Relaxed structures from a DFT study of a vacancy of As beside a vacancy of As in free-standing monolayer arsenene (buckled honeycomb)

They can include metastable forms and reference structures, such as a clean host or a free molecule. Learned potentials proposed many of the starting structures, and made any amorphous part.

A slab (As70, charge +2), relaxed in r2SCAN+rVV10:
70
Lattice="21.371 0 0 -10.6855 18.5078 0 0 0 17" pbc="T T F"
As 16.092 3.007 7.739
As 3.46 12.242 7.742
As 7.077 12.32 7.744
As 10.653 12.427 7.738
As 5.185 15.328 7.655
As 1.649 15.376 7.742
As 7.085 18.389 7.746
As 3.525 18.47 7.742
As 10.649 0.006 7.817
As 3.522 0.422 7.808
As -1.558 2.702 7.781
As 2.129 2.839 7.809
As 12.519 3.084 7.814
As -3.466 6.016 7.789
As 14.296 6.157 7.774
As 1.73 9.142 7.83
As -1.773 9.153 7.83
As 5.335 9.215 7.817
As -5.339 9.251 7.798
As 8.934 9.293 7.816
As 12.484 9.297 7.773
As -0.103 12.276 7.807
As -3.641 12.389 7.835
As -7.202 12.492 7.789
As -1.903 15.427 7.836
As 8.788 15.446 7.751
As -9.121 15.803 7.782
As 7.123 0.05 7.856
As 8.982 3.136 7.905
As 5.543 3.2 7.905
As 0.117 5.91 7.868
As 3.609 6.138 7.854
As 7.21 6.206 7.905
As 10.74 6.197 7.856
As -5.503 15.647 7.873
As 16.033 0.972 9.141
As 17.976 3.881 9.124
As 1.729 13.332 9.145
As 5.26 13.325 9.095
As 8.863 13.393 9.142
As 12.353 13.619 9.122
As 6.925 16.335 9.092
As 3.487 16.395 9.095
As 19.629 0.604 9.182
As 12.505 1.015 9.182
As 5.381 1.141 9.246
As 0.219 3.728 9.211
As 3.681 4.087 9.248
As 14.371 4.101 9.165
As -1.697 7.037 9.204
As 16.112 7.139 9.165
As 12.572 7.255 9.193
As -0.014 10.232 9.222
As 3.535 10.236 9.184
As -3.561 10.276 9.199
As 7.136 10.316 9.183
As 10.743 10.39 9.164
As 14.243 10.376 9.164
As -1.827 13.373 9.228
As -5.436 13.512 9.208
As -0.049 16.446 9.185
As 10.342 16.696 9.186
As -7.345 16.83 9.21
As 8.944 1.06 9.257
As 7.284 4.201 9.345
As 10.821 4.153 9.258
As 1.815 7.103 9.254
As 5.392 7.21 9.256
As 9.011 7.288 9.259
As -3.623 16.524 9.261

A slab (As70, charge +2), relaxed in r2SCAN+rVV10:
70
Lattice="21.371 0 0 -10.6855 18.5078 0 0 0 17" pbc="T T F"
As 19.79 2.709 7.541
As 16.104 2.986 7.537
As -3.464 6.065 7.501
As 14.297 6.146 7.522
As -5.326 9.271 7.514
As 12.478 9.286 7.526
As 10.649 12.418 7.539
As -7.171 12.477 7.537
As 12.54 3.076 7.638
As -1.762 9.228 7.59
As 8.921 9.282 7.647
As -0.052 12.319 7.617
As 3.51 12.26 7.641
As 7.083 12.32 7.637
As -3.606 12.399 7.596
As 5.212 15.331 7.59
As -1.827 15.446 7.641
As 1.711 15.394 7.619
As 8.761 15.419 7.595
As -5.394 15.579 7.647
As -9.09 15.749 7.586
As 7.093 18.351 7.63
As 3.573 18.459 7.632
As 10.702 0.004 7.666
As 7.168 0.05 7.714
As 0.137 6.138 7.664
As 10.725 6.182 7.664
As 1.779 9.203 7.69
As 5.344 9.201 7.735
As 3.588 0.386 7.77
As 8.986 3.132 7.777
As 7.186 6.185 7.828
As 3.59 6.069 7.913
As 5.483 3.186 7.981
As 0.175 3.838 8.747
As 19.771 0.552 8.895
As 17.962 3.94 8.855
As 14.376 4.111 8.941
As 12.561 7.236 8.938
As 16.096 7.155 8.868
As -3.592 10.277 8.939
As 14.239 10.349 8.883
As 10.741 10.356 8.939
As 12.377 13.562 8.891
As -7.298 16.741 8.941
As 10.36 16.742 8.907
As 12.508 1.022 9.03
As 16.058 0.99 9.002
As 2.077 2.448 8.976
As -1.766 7.099 8.95
As -0.04 10.256 9.017
As 1.72 13.329 9.002
As 5.271 13.306 9.01
As -1.837 13.368 9.007
As 8.888 13.368 8.989
As -5.43 13.458 8.974
As 6.955 16.319 9.004
As -0.041 16.438 9.031
As 3.486 16.397 9.007
As 8.966 1.034 9.107
As 10.826 4.145 9.079
As 9.008 7.268 9.097
As 3.533 10.243 9.079
As 7.144 10.282 9.058
As -3.6 16.492 9.065
As 5.431 1.056 9.217
As 1.771 7.182 9.16
As 5.387 7.192 9.211
As 7.323 4.178 9.278
As 3.785 4.142 9.499

A slab (As70, charge +2, net moment 2 μB), relaxed in r2SCAN+rVV10:
70
Lattice="21.371 0 0 -10.6855 18.5078 0 0 0 17" pbc="T T F"
As 5.169 15.317 7.635
As 16.096 3.002 7.732
As 3.456 12.233 7.734
As 7.075 12.318 7.738
As 10.644 12.423 7.731
As 1.643 15.374 7.727
As 7.069 18.366 7.75
As 3.526 18.47 7.729
As 10.656 0.012 7.815
As 3.515 0.502 7.841
As 2.183 2.806 7.843
As 12.527 3.088 7.817
As -3.461 6.037 7.818
As 14.303 6.161 7.777
As 5.341 9.214 7.828
As -5.326 9.255 7.813
As 8.939 9.297 7.825
As 12.49 9.295 7.778
As -0.098 12.273 7.823
As -7.179 12.474 7.806
As -1.899 15.428 7.848
As 8.752 15.441 7.752
As 7.135 0.059 7.871
As 19.814 2.688 7.86
As 8.999 3.145 7.921
As 5.577 3.221 7.922
As 0.123 5.939 7.919
As 3.618 6.145 7.887
As 7.225 6.216 7.929
As 10.745 6.2 7.866
As 1.729 9.136 7.866
As -1.77 9.165 7.868
As -3.622 12.378 7.855
As -5.464 15.631 7.904
As 12.232 15.806 7.883
As 16.018 0.963 9.131
As 17.946 3.887 9.126
As 1.728 13.332 9.135
As 5.243 13.315 9.075
As 8.846 13.384 9.134
As 12.348 13.574 9.113
As 6.885 16.313 9.088
As 3.469 16.386 9.069
As 19.629 0.535 9.186
As 12.501 1.01 9.171
As 0.236 3.72 9.184
As 14.371 4.097 9.155
As -1.714 7.046 9.235
As 16.095 7.144 9.175
As 12.568 7.249 9.192
As 3.534 10.235 9.188
As -3.571 10.272 9.227
As 7.129 10.314 9.182
As 10.738 10.386 9.16
As 14.24 10.356 9.172
As -1.825 13.371 9.239
As -5.43 13.487 9.218
As -0.052 16.445 9.174
As 10.27 16.746 9.175
As -7.329 16.85 9.152
As 8.949 1.062 9.26
As 5.406 1.169 9.261
As 3.715 4.09 9.27
As 10.827 4.152 9.264
As 1.825 7.102 9.298
As 5.398 7.212 9.274
As 9.015 7.292 9.269
As -0.016 10.235 9.251
As -3.611 16.533 9.279
As 7.305 4.212 9.365

A slab (As70), relaxed in r2SCAN+rVV10:
70
Lattice="21.371 0 0 -10.6855 18.5078 0 0 0 17" pbc="T T F"
As 3.457 0.423 7.75
As 2.085 2.786 7.749
As 10.683 0.021 7.813
As 7.128 0.06 7.764
As -1.558 2.701 7.813
As 16.101 2.999 7.84
As 9.014 3.149 7.842
As 5.54 3.2 7.763
As 0.102 5.902 7.839
As -3.468 6.023 7.815
As 3.61 6.152 7.752
As 7.23 6.238 7.832
As 14.299 6.16 7.836
As -1.777 9.163 7.814
As 1.741 9.16 7.783
As 5.353 9.249 7.796
As -5.339 9.263 7.812
As 8.945 9.329 7.847
As 12.48 9.313 7.828
As -0.08 12.299 7.78
As 3.485 12.271 7.773
As -3.642 12.398 7.813
As 7.087 12.359 7.835
As -7.208 12.505 7.806
As 10.643 12.457 7.825
As -1.883 15.447 7.79
As 1.68 15.402 7.781
As 5.207 15.354 7.797
As -5.524 15.655 7.837
As -9.133 15.821 7.807
As 12.546 3.091 7.865
As 10.757 6.215 7.872
As 8.78 15.474 7.891
As 7.094 18.387 7.896
As 3.553 18.477 7.853
As 5.366 1.161 9.112
As 3.682 4.076 9.099
As 3.517 10.215 9.145
As 1.706 13.327 9.135
As 12.361 13.645 9.144
As 19.695 0.617 9.246
As 12.467 1.019 9.217
As 8.906 1.069 9.172
As 0.223 3.728 9.182
As 17.992 3.894 9.155
As 10.784 4.149 9.239
As 14.351 4.104 9.22
As 7.252 4.196 9.212
As -1.7 7.044 9.175
As 1.818 7.089 9.16
As 5.375 7.189 9.158
As 16.107 7.153 9.174
As 8.977 7.278 9.228
As 12.545 7.252 9.217
As -0.019 10.232 9.159
As -3.57 10.285 9.169
As 7.111 10.298 9.197
As 10.722 10.388 9.204
As 14.24 10.386 9.168
As 5.236 13.306 9.169
As -1.839 13.383 9.162
As 8.855 13.395 9.237
As -5.442 13.523 9.172
As 6.928 16.344 9.239
As 3.452 16.395 9.18
As -3.641 16.544 9.167
As -0.084 16.453 9.158
As -7.35 16.844 9.178
As 10.378 16.758 9.247
As 16.024 0.98 9.251

A slab (As70), relaxed in r2SCAN+rVV10:
70
Lattice="21.371 0 0 -10.6855 18.5078 0 0 0 17" pbc="T T F"
As 8.647 15.434 7.499
As 7.09 12.376 7.84
As 5.119 15.362 7.792
As 10.318 17.285 7.761
As 5.334 9.259 7.948
As 3.443 12.263 7.907
As 10.707 12.428 7.898
As 7.059 18.463 7.92
As 3.427 0.43 7.997
As 19.811 2.685 8.027
As 2.068 2.797 7.985
As 16.077 3.014 8.037
As 5.517 3.191 8.036
As -3.466 6.013 8.044
As 3.59 6.159 7.986
As 7.208 6.223 8.044
As 1.714 9.158 8.02
As 8.937 9.314 7.97
As 12.482 9.308 8.029
As 1.633 15.409 7.993
As -9.053 15.735 7.981
As 3.511 18.495 8.007
As 7.099 0.05 8.074
As 10.643 0.019 8.079
As 8.984 3.143 8.107
As 12.517 3.097 8.09
As 0.089 5.894 8.098
As 10.741 6.208 8.082
As 14.287 6.159 8.054
As -1.79 9.163 8.09
As -5.338 9.261 8.063
As -0.112 12.301 8.053
As -3.657 12.403 8.135
As -7.195 12.509 8.08
As -1.919 15.445 8.11
As -5.547 15.65 8.172
As 8.883 13.544 9.122
As 6.981 16.318 9.072
As 5.255 13.34 9.194
As 19.706 0.494 9.319
As 3.524 10.237 9.321
As 7.121 10.358 9.283
As 10.682 10.407 9.337
As 1.724 13.332 9.341
As 3.473 16.398 9.309
As 12.465 1.02 9.434
As 16.018 0.953 9.387
As 5.319 1.159 9.394
As 0.203 3.704 9.428
As 17.98 3.869 9.363
As 3.657 4.09 9.35
As 14.335 4.102 9.436
As -1.716 7.028 9.433
As 1.81 7.094 9.407
As 16.098 7.136 9.4
As 5.371 7.224 9.356
As 8.956 7.301 9.408
As 12.526 7.253 9.426
As -0.022 10.23 9.427
As 14.223 10.366 9.406
As 12.31 13.596 9.37
As -0.087 16.456 9.431
As -7.436 16.862 9.44
As 8.888 1.077 9.46
As 7.229 4.209 9.47
As 10.766 4.159 9.475
As -3.586 10.267 9.455
As -1.843 13.379 9.477
As -5.465 13.513 9.498
As -3.665 16.55 9.501

A slab (As70), relaxed in r2SCAN+rVV10:
70
Lattice="21.371 0 0 -10.6855 18.5078 0 0 0 17" pbc="T T F"
As 10.673 0.019 7.814
As 7.125 0.057 7.797
As 3.464 0.419 7.775
As -1.55 2.699 7.791
As 2.098 2.779 7.766
As 16.1 3.001 7.805
As 5.542 3.199 7.806
As 0.107 5.9 7.848
As -3.464 6.027 7.803
As 3.613 6.147 7.779
As 14.299 6.163 7.823
As -1.776 9.164 7.831
As 1.741 9.158 7.799
As 5.353 9.244 7.803
As -5.337 9.265 7.824
As 8.947 9.325 7.849
As 12.484 9.313 7.83
As -0.086 12.296 7.795
As 3.481 12.267 7.758
As -3.644 12.398 7.844
As 7.089 12.353 7.813
As -7.203 12.506 7.829
As 10.651 12.456 7.821
As -1.891 15.444 7.815
As 1.671 15.399 7.765
As 5.206 15.35 7.75
As -9.124 15.821 7.821
As 3.55 18.479 7.816
As 9.006 3.148 7.866
As 12.539 3.092 7.851
As 7.228 6.233 7.859
As 10.753 6.213 7.878
As 8.787 15.469 7.861
As -5.523 15.653 7.875
As 7.1 18.389 7.853
As 5.364 1.157 9.149
As 17.991 3.888 9.126
As 3.677 4.074 9.134
As 3.52 10.222 9.148
As 1.712 13.331 9.128
As 5.237 13.313 9.138
As 3.459 16.395 9.141
As 19.692 0.614 9.222
As 12.474 1.016 9.198
As 16.027 0.978 9.21
As 8.912 1.067 9.194
As 0.22 3.72 9.179
As 10.79 4.147 9.245
As 14.354 4.1 9.196
As 7.256 4.197 9.25
As -1.702 7.037 9.179
As 1.817 7.089 9.179
As 16.108 7.145 9.168
As 5.375 7.194 9.181
As 12.549 7.25 9.214
As 8.981 7.282 9.24
As -0.016 10.232 9.177
As -3.57 10.28 9.19
As 7.113 10.303 9.192
As 10.723 10.389 9.203
As 14.239 10.381 9.181
As -1.835 13.382 9.188
As 8.852 13.397 9.216
As -5.444 13.519 9.206
As 12.357 13.642 9.158
As 6.924 16.344 9.192
As -3.64 16.542 9.203
As -0.077 16.452 9.161
As -7.355 16.844 9.208
As 10.366 16.76 9.23

A slab (As70, charge +1, net moment 1 μB), relaxed in r2SCAN+rVV10:
70
Lattice="21.371 0 0 -10.6855 18.5078 0 0 0 17" pbc="T T F"
As 16.11 2.983 7.549
As -3.455 6.032 7.513
As 14.297 6.147 7.538
As -5.321 9.263 7.533
As 10.689 0.004 7.645
As -1.541 2.68 7.563
As 12.54 3.075 7.627
As 0.134 6.032 7.643
As -1.76 9.193 7.6
As 12.48 9.293 7.556
As -0.053 12.302 7.611
As 3.51 12.254 7.639
As -3.614 12.391 7.603
As 10.648 12.43 7.576
As -7.182 12.486 7.55
As 5.225 15.335 7.592
As -1.846 15.437 7.619
As 1.706 15.386 7.603
As -5.444 15.608 7.642
As 12.253 15.787 7.574
As 3.569 18.46 7.621
As 7.144 0.062 7.69
As 10.731 6.192 7.676
As 1.782 9.175 7.677
As 5.342 9.196 7.737
As 8.93 9.292 7.674
As 7.087 12.321 7.659
As 8.787 15.441 7.65
As 7.116 18.371 7.652
As 3.517 0.456 7.78
As 8.985 3.13 7.752
As 7.198 6.193 7.827
As 3.592 6.044 7.895
As 5.486 3.192 7.966
As 0.125 3.839 8.915
As 17.983 3.912 8.868
As 14.371 4.103 8.939
As -1.743 7.063 8.943
As 16.108 7.14 8.875
As -3.58 10.27 8.943
As 14.248 10.357 8.897
As 12.38 13.598 8.898
As -7.321 16.766 8.943
As 19.736 0.589 8.993
As 12.502 1.018 9.004
As 16.048 0.987 8.998
As 12.566 7.238 8.955
As -0.028 10.241 9
As 10.748 10.368 8.968
As 1.723 13.328 8.984
As 5.266 13.313 9.007
As -1.829 13.369 8.988
As 8.884 13.373 9.019
As -5.433 13.477 8.965
As 6.956 16.337 9.014
As -0.049 16.437 8.995
As 3.484 16.397 8.982
As -3.607 16.498 9.026
As 10.387 16.736 8.996
As 8.957 1.04 9.074
As 2.084 2.401 9.078
As 10.824 4.138 9.059
As 1.76 7.149 9.116
As 9.015 7.275 9.105
As 3.529 10.234 9.067
As 7.138 10.284 9.066
As 5.428 1.071 9.184
As 5.384 7.185 9.193
As 7.331 4.182 9.253
As 3.791 4.131 9.487

A slab (As70, charge +1, net moment 1 μB), relaxed in r2SCAN+rVV10:
70
Lattice="21.371 0 0 -10.6855 18.5078 0 0 0 17" pbc="T T F"
As 5.194 15.348 7.746
As 10.668 0.015 7.818
As 7.123 0.055 7.808
As 3.48 0.424 7.789
As 19.811 2.698 7.824
As 2.103 2.811 7.774
As 16.099 3.005 7.818
As 12.539 3.091 7.843
As 5.54 3.202 7.813
As -3.467 6.02 7.833
As 3.604 6.149 7.785
As 7.221 6.229 7.84
As 14.303 6.163 7.825
As -1.78 9.161 7.849
As 1.728 9.156 7.811
As 5.341 9.241 7.793
As -5.34 9.262 7.842
As 8.942 9.322 7.826
As 12.486 9.313 7.82
As -0.099 12.291 7.815
As 3.467 12.265 7.765
As 7.08 12.349 7.797
As -7.209 12.507 7.839
As 10.649 12.451 7.807
As -1.899 15.439 7.834
As 1.662 15.394 7.778
As 8.782 15.466 7.849
As -9.133 15.816 7.833
As 3.542 18.478 7.819
As 9.001 3.146 7.852
As 0.105 5.906 7.865
As 10.754 6.214 7.854
As -3.648 12.398 7.86
As -5.521 15.655 7.886
As 7.091 18.392 7.857
As 5.243 13.316 9.144
As 12.48 1.024 9.208
As 16.024 0.979 9.227
As 8.922 1.075 9.204
As 5.373 1.163 9.171
As 0.228 3.727 9.207
As 17.985 3.887 9.17
As 3.685 4.086 9.157
As 14.356 4.106 9.21
As 10.796 4.156 9.236
As -1.694 7.04 9.213
As 1.822 7.097 9.205
As 16.107 7.146 9.2
As 5.383 7.201 9.183
As 8.989 7.285 9.226
As 12.553 7.255 9.215
As -0.015 10.233 9.21
As 3.526 10.227 9.162
As -3.565 10.284 9.218
As 7.119 10.307 9.184
As 10.725 10.39 9.198
As 14.236 10.384 9.201
As 1.715 13.333 9.155
As -1.835 13.384 9.223
As 8.851 13.395 9.21
As -5.443 13.526 9.228
As 12.349 13.638 9.172
As 6.921 16.339 9.193
As 3.465 16.398 9.157
As -3.635 16.547 9.231
As -0.07 16.457 9.185
As -7.351 16.851 9.221
As 19.665 0.612 9.251
As 7.268 4.206 9.251
As 10.354 16.729 9.254

A slab (As70, charge +1, net moment 3 μB), relaxed in r2SCAN+rVV10:
70
Lattice="21.371 0 0 -10.6855 18.5078 0 0 0 17" pbc="T T F"
As -1.739 3.076 7.768
As 8.916 3.087 7.838
As 12.471 3.084 7.798
As 16.03 3.084 7.757
As -3.545 6.17 7.774
As 0.024 6.161 7.836
As 7.121 6.167 7.837
As 10.686 6.172 7.796
As 14.251 6.173 7.771
As 1.775 9.246 7.833
As 5.331 9.244 7.829
As -5.339 9.264 7.78
As -1.771 9.252 7.807
As 8.897 9.256 7.793
As 12.468 9.263 7.768
As -0.007 12.342 7.828
As 3.543 12.326 7.82
As 7.106 12.328 7.79
As -7.117 12.36 7.774
As -3.563 12.36 7.805
As 10.678 12.351 7.751
As -1.789 15.432 7.844
As 1.769 15.419 7.825
As 5.33 15.406 7.789
As 8.918 15.434 7.783
As -8.93 15.502 7.771
As -5.345 15.463 7.842
As -7.044 18.496 7.809
As -3.542 18.497 7.846
As -0.001 18.504 7.829
As 3.565 18.5 7.789
As 7.121 18.477 7.75
As 5.36 3.085 7.853
As 3.549 6.169 7.855
As 1.817 2.875 8.155
As 19.756 0.892 8.836
As 16.037 1.043 9.145
As 17.806 4.092 9.137
As 16.028 7.192 9.149
As 10.689 10.294 9.146
As 12.438 13.39 9.131
As 5.324 1.021 9.215
As 8.921 1.038 9.223
As 12.483 1.035 9.183
As -0.016 4.077 9.214
As 3.587 4.101 9.25
As 7.142 4.115 9.223
As 10.708 4.125 9.188
As 14.261 4.119 9.154
As -1.792 7.186 9.185
As 1.774 7.196 9.229
As 5.345 7.192 9.221
As 8.917 7.207 9.184
As 12.474 7.208 9.152
As -3.573 10.283 9.169
As -0.011 10.279 9.201
As 3.555 10.276 9.206
As 7.129 10.282 9.185
As 14.234 10.295 9.152
As 8.91 13.345 9.156
As -5.363 13.368 9.186
As -1.794 13.365 9.206
As 1.774 13.364 9.204
As 5.335 13.357 9.176
As 7.117 16.436 9.152
As 10.66 16.374 9.181
As -7.178 16.508 9.205
As -3.572 16.46 9.237
As -0.001 16.456 9.214
As 3.565 16.452 9.177

A slab (As70, charge +1, net moment 3 μB), relaxed in HSE06:
70
Lattice="21.3954 0 0 -10.6977 18.5289 0 0 0 17" pbc="T T F"
As 10.694 12.355 7.738
As 8.927 15.443 7.748
As 7.126 18.51 7.737
As -1.746 3.087 7.781
As 12.483 3.088 7.804
As 16.048 3.09 7.763
As -3.551 6.18 7.799
As 10.699 6.176 7.815
As 14.268 6.179 7.794
As 5.339 9.25 7.833
As -5.343 9.269 7.803
As -1.774 9.258 7.829
As 1.778 9.251 7.848
As 8.909 9.259 7.797
As 12.487 9.266 7.783
As -0.007 12.347 7.829
As 3.549 12.335 7.808
As 7.115 12.336 7.772
As -7.118 12.363 7.779
As -3.565 12.365 7.816
As -1.791 15.443 7.843
As 1.771 15.432 7.806
As 5.338 15.424 7.763
As -8.923 15.503 7.758
As -5.343 15.472 7.848
As -7.038 18.507 7.829
As -0.004 18.524 7.823
As 3.563 18.523 7.774
As 5.363 3.086 7.877
As 8.923 3.089 7.851
As 0.022 6.171 7.862
As 3.556 6.18 7.875
As 7.129 6.17 7.855
As -3.547 18.514 7.856
As 1.815 2.943 8.103
As 19.721 0.926 8.895
As 16.048 1.038 9.132
As 17.821 4.096 9.148
As 10.701 10.306 9.141
As 5.345 13.375 9.149
As 8.922 13.36 9.126
As 12.452 13.396 9.117
As 10.674 16.377 9.141
As 3.572 16.468 9.148
As 7.13 16.455 9.116
As 5.339 1.016 9.233
As 8.935 1.033 9.222
As 12.496 1.03 9.172
As -0.017 4.082 9.228
As 7.151 4.117 9.237
As 10.719 4.124 9.196
As 14.275 4.117 9.16
As -1.796 7.195 9.207
As 1.78 7.204 9.247
As 5.355 7.205 9.232
As 8.928 7.214 9.193
As 12.487 7.214 9.168
As 16.045 7.199 9.171
As -3.575 10.294 9.185
As -0.007 10.292 9.208
As 3.565 10.291 9.202
As 7.14 10.296 9.175
As 14.251 10.305 9.163
As -5.367 13.377 9.189
As -1.791 13.377 9.203
As 1.781 13.379 9.186
As -7.181 16.507 9.203
As -3.569 16.472 9.238
As 0.005 16.47 9.197
As 3.586 4.109 9.263

A slab (As70), relaxed in HSE06:
70
Lattice="21.3954 0 0 -10.6977 18.5289 0 0 0 17" pbc="T T F"
As 8.631 15.43 7.514
As 10.298 17.284 7.74
As 5.116 15.366 7.826
As 3.448 12.267 7.943
As 7.094 12.383 7.874
As 10.716 12.442 7.906
As 7.063 18.464 7.944
As 3.455 0.451 7.966
As 19.84 2.66 8.044
As 2.101 2.795 7.969
As 5.543 3.2 8.033
As 3.605 6.163 7.999
As 1.719 9.157 8.047
As 5.345 9.266 7.978
As 8.952 9.325 7.993
As 12.501 9.316 8.04
As 1.634 15.416 8.018
As -9.067 15.761 7.955
As 3.52 18.504 8.034
As 10.663 0.012 8.087
As 7.118 0.05 8.064
As 16.105 3.003 8.063
As 9.008 3.145 8.111
As 12.543 3.093 8.106
As 0.098 5.88 8.118
As -3.461 6.004 8.069
As 7.227 6.232 8.059
As 10.763 6.214 8.097
As 14.313 6.158 8.073
As -1.787 9.161 8.114
As -5.338 9.264 8.078
As -0.11 12.304 8.075
As -3.66 12.413 8.142
As -7.205 12.526 8.076
As -1.921 15.456 8.113
As -5.558 15.677 8.159
As 8.895 13.554 9.137
As 6.983 16.322 9.096
As 5.26 13.346 9.226
As 19.74 0.455 9.32
As 3.679 4.087 9.346
As 3.529 10.236 9.347
As 7.134 10.362 9.308
As 10.705 10.421 9.345
As 3.469 16.407 9.334
As 16.04 0.942 9.409
As 12.48 1.015 9.445
As 5.34 1.164 9.378
As 0.228 3.677 9.423
As 18.014 3.854 9.381
As -1.707 7.021 9.449
As 1.82 7.085 9.421
As 16.124 7.138 9.414
As 5.385 7.223 9.37
As 8.977 7.307 9.42
As 12.55 7.26 9.435
As -0.02 10.233 9.446
As 14.244 10.384 9.405
As 1.722 13.339 9.363
As 12.326 13.63 9.353
As -0.094 16.469 9.437
As -7.449 16.903 9.408
As 8.903 1.074 9.454
As 14.359 4.099 9.451
As 7.253 4.212 9.471
As 10.788 4.16 9.481
As -3.589 10.277 9.464
As -1.848 13.392 9.482
As -5.476 13.538 9.486
As -3.673 16.571 9.486

A slab (As70, charge -1, net moment 1 μB), relaxed in r2SCAN+rVV10:
70
Lattice="21.371 0 0 -10.6855 18.5078 0 0 0 17" pbc="T T F"
As 1.725 15.417 7.748
As 5.283 15.392 7.741
As 7.097 0.047 7.817
As 10.672 0.025 7.807
As 14.245 -0.001 7.795
As 3.458 0.253 7.833
As -1.632 2.857 7.809
As 1.94 2.872 7.846
As 16.08 3.047 7.821
As -3.513 6.098 7.826
As 3.584 6.132 7.825
As -1.781 9.195 7.803
As 1.76 9.184 7.791
As 5.354 9.235 7.815
As 16.023 9.255 7.837
As -0.045 12.314 7.759
As 3.525 12.297 7.752
As 7.118 12.344 7.799
As -7.165 12.423 7.817
As -3.615 12.372 7.796
As 10.674 12.412 7.819
As -1.853 15.446 7.78
As 8.878 15.482 7.81
As -5.469 15.562 7.839
As -9.031 15.674 7.795
As 7.157 18.464 7.809
As 5.43 3.14 7.856
As 8.951 3.122 7.88
As 12.508 3.096 7.863
As 0.052 5.995 7.854
As 7.174 6.199 7.883
As 10.721 6.195 7.896
As 14.274 6.168 7.862
As 8.931 9.292 7.865
As 12.475 9.286 7.86
As -0.01 10.26 9.143
As 3.534 10.252 9.142
As 1.743 13.35 9.105
As 5.29 13.346 9.121
As -1.81 13.377 9.136
As 12.414 13.55 9.149
As -0.043 16.449 9.133
As 3.514 16.423 9.118
As 7.035 16.406 9.143
As 19.687 0.787 9.167
As 8.903 1.037 9.199
As 12.478 1.011 9.188
As 16.051 0.99 9.177
As 5.308 1.081 9.188
As 0.125 3.869 9.207
As 17.933 3.983 9.158
As 3.588 4.062 9.192
As 14.318 4.098 9.215
As -1.742 7.12 9.185
As 1.791 7.132 9.187
As 5.347 7.199 9.207
As 12.511 7.229 9.242
As 16.08 7.172 9.203
As -3.558 10.29 9.164
As 7.112 10.308 9.193
As 14.247 10.349 9.199
As 10.705 10.361 9.214
As -5.394 13.447 9.173
As 8.88 13.414 9.179
As -3.615 16.498 9.174
As -7.274 16.689 9.19
As 10.526 16.672 9.154
As 10.741 4.126 9.251
As 7.183 4.151 9.259
As 8.94 7.247 9.253

A slab (As70, charge -1, net moment 3 μB), relaxed in r2SCAN+rVV10:
70
Lattice="21.371 0 0 -10.6855 18.5078 0 0 0 17" pbc="T T F"
As 7.107 0.001 7.796
As 10.683 0.01 7.816
As 14.256 0.01 7.824
As 19.615 3.031 7.824
As 1.743 3.057 7.772
As 5.323 3.075 7.76
As 8.898 3.082 7.828
As 12.464 3.087 7.845
As 16.038 3.08 7.836
As -0.012 6.143 7.822
As -3.567 6.178 7.815
As 3.553 6.156 7.795
As 7.117 6.168 7.828
As 14.243 6.169 7.848
As -1.784 9.246 7.799
As 1.781 9.244 7.796
As 5.349 9.25 7.815
As 16.017 9.25 7.832
As 8.904 9.254 7.845
As 12.462 9.254 7.849
As -7.12 12.332 7.816
As -3.572 12.343 7.8
As 0.001 12.341 7.79
As 3.571 12.346 7.801
As 7.135 12.344 7.824
As 10.685 12.352 7.835
As -5.373 15.429 7.822
As -1.791 15.431 7.798
As 1.79 15.43 7.802
As 5.377 15.445 7.838
As 12.432 15.474 7.82
As -7.168 18.493 7.77
As 17.876 0.017 7.886
As 10.682 6.169 7.85
As 8.95 15.476 7.884
As 5.27 1.013 9.112
As 3.511 4.06 9.112
As 8.891 1.019 9.183
As 12.465 1.02 9.194
As 16.043 1.029 9.207
As 19.632 1.045 9.221
As 0.032 4.062 9.171
As 7.084 4.092 9.168
As 10.672 4.107 9.209
As 14.254 4.107 9.209
As 17.836 4.109 9.175
As -1.788 7.204 9.183
As 1.777 7.183 9.165
As 5.326 7.193 9.183
As 8.892 7.192 9.209
As 12.462 7.198 9.218
As 16.036 7.194 9.202
As -3.555 10.288 9.17
As 0 10.282 9.157
As 3.558 10.283 9.164
As 7.114 10.288 9.194
As 10.682 10.295 9.209
As 14.247 10.293 9.203
As -5.342 13.361 9.184
As -1.782 13.369 9.157
As 1.78 13.368 9.16
As 5.347 13.37 9.18
As 8.911 13.383 9.206
As 12.475 13.396 9.174
As -7.154 16.508 9.169
As -3.578 16.458 9.166
As -0.003 16.45 9.165
As 3.565 16.456 9.18
As 7.141 16.463 9.24
As 10.721 16.481 9.218

A slab (As70, charge -2, net moment 2 μB), relaxed in r2SCAN+rVV10:
70
Lattice="21.371 0 0 -10.6855 18.5078 0 0 0 17" pbc="T T F"
As 3.515 0.107 7.721
As 1.844 2.998 7.723
As 1.774 9.203 7.732
As -0.021 12.328 7.7
As 3.559 12.322 7.727
As -1.828 15.446 7.728
As 1.764 15.433 7.727
As 7.104 0.042 7.772
As 10.681 0.035 7.8
As 14.253 0.02 7.821
As 5.379 3.11 7.783
As 0.005 6.049 7.796
As 3.585 6.134 7.778
As 17.815 6.133 7.85
As -1.794 9.214 7.757
As 5.367 9.237 7.8
As 7.138 12.339 7.815
As -3.604 12.352 7.753
As 14.217 12.368 7.842
As 5.346 15.43 7.786
As -5.444 15.493 7.786
As 12.355 15.58 7.849
As 19.664 2.917 7.858
As 8.932 3.108 7.878
As 12.493 3.1 7.907
As 16.069 3.064 7.894
As 7.154 6.187 7.878
As 10.707 6.187 7.938
As 14.255 6.168 7.927
As 16.005 9.244 7.862
As 8.927 9.277 7.903
As 12.466 9.268 7.923
As 10.685 12.393 7.885
As 8.93 15.49 7.896
As 7.19 18.504 7.9
As 5.275 1.039 9.101
As 0.109 3.963 9.15
As 3.534 4.052 9.104
As 1.779 7.15 9.114
As -3.541 10.299 9.136
As -0.001 10.274 9.076
As 3.537 10.266 9.097
As -5.351 13.41 9.149
As -1.79 13.374 9.073
As 1.757 13.355 9.064
As 5.311 13.355 9.123
As -0.029 16.442 9.097
As 3.533 16.434 9.126
As -3.605 16.478 9.107
As -7.2 16.626 9.14
As 8.897 1.015 9.183
As 12.469 1.001 9.205
As 16.047 0.993 9.23
As 7.118 4.113 9.216
As 17.909 4.05 9.213
As -1.753 7.175 9.156
As 5.326 7.203 9.185
As 16.069 7.191 9.245
As 7.098 10.305 9.201
As 14.258 10.329 9.241
As 8.88 13.408 9.222
As 12.46 13.495 9.203
As 7.086 16.433 9.218
As 19.636 0.929 9.279
As 10.701 4.11 9.276
As 14.293 4.097 9.274
As 8.906 7.221 9.274
As 12.486 7.215 9.3
As 10.691 10.34 9.268
As 10.62 16.545 9.276
